Relaxed structures: P63/mmc Sm(0001) on C2/m HgCdO2(100)

2 cells of Sm(0001) on 1 of HgCdO2(100), with [11-20] along [010]; the film is strained by +2.8% and −4.6% in the plane and +0.7% along its normal. The learned potential PET-MAD placed the film on the substrate, for up to three pairs of terminations. DFT then relaxed up to 6 Å on each side of the interface, with the rest of the substrate held and the rest of the film rigid, and the same atoms of each slab alone.

The interface (Cd8Hg8O16Sm8), relaxed in r2SCAN+rVV10:
40
Lattice="3.4633 0 0 0 6.4658 0 0 0 46.08" pbc="T T F"
O 1.732 3.6 6.807
Hg 1.733 5.488 7.331
Cd 3.463 2.368 7.438
O 1.731 0.922 7.882
O 0.001 2.713 9.683
Cd 1.731 1.331 10.217
Hg 0 4.574 10.296
O 3.462 6.443 10.889
O 1.732 1.889 12.458
Cd 0 0.526 13.144
Hg 1.732 3.759 13.144
O 1.732 5.628 13.829
O 0 1.137 15.372
Hg 0 3.007 16.058
Cd 1.732 6.24 16.058
O 0 4.877 16.743
O 1.732 0.385 18.286
Hg 1.732 2.255 18.972
Cd 0 5.488 18.972
O 1.732 4.125 19.657
O 0 6.099 21.2
Hg 0 1.503 21.886
Cd 1.732 4.736 21.886
O 0 3.373 22.571
O 1.732 5.308 24.121
Cd 0 3.972 24.747
Hg 1.732 0.668 24.868
O 1.732 2.559 25.473
O 0 4.712 26.963
Cd 1.732 3.491 27.429
Hg 0.001 0.091 28.251
O 1.734 3.47 29.681
Sm 0.003 2.292 30.39
Sm 1.734 5.418 30.793
Sm 0.007 4.287 33.64
Sm 1.741 1.09 33.7
Sm 0.011 2.273 36.614
Sm 1.742 5.506 36.614
Sm 0.008 0.2 39.411
Sm 1.739 3.433 39.411

The strained slab of P63/mmc Sm(0001) alone (Sm8), relaxed in r2SCAN+rVV10:
8
Lattice="3.4633 0 0 0 6.4658 0 0 0 21.6" pbc="T T F"
Sm 3.454 2.221 6.43
Sm 1.722 5.455 6.426
Sm 1.728 1.01 9.227
Sm 3.459 4.243 9.225
Sm 0.014 2.204 12.254
Sm 1.746 5.437 12.254
Sm 0.011 0.132 15.051
Sm 1.743 3.365 15.051
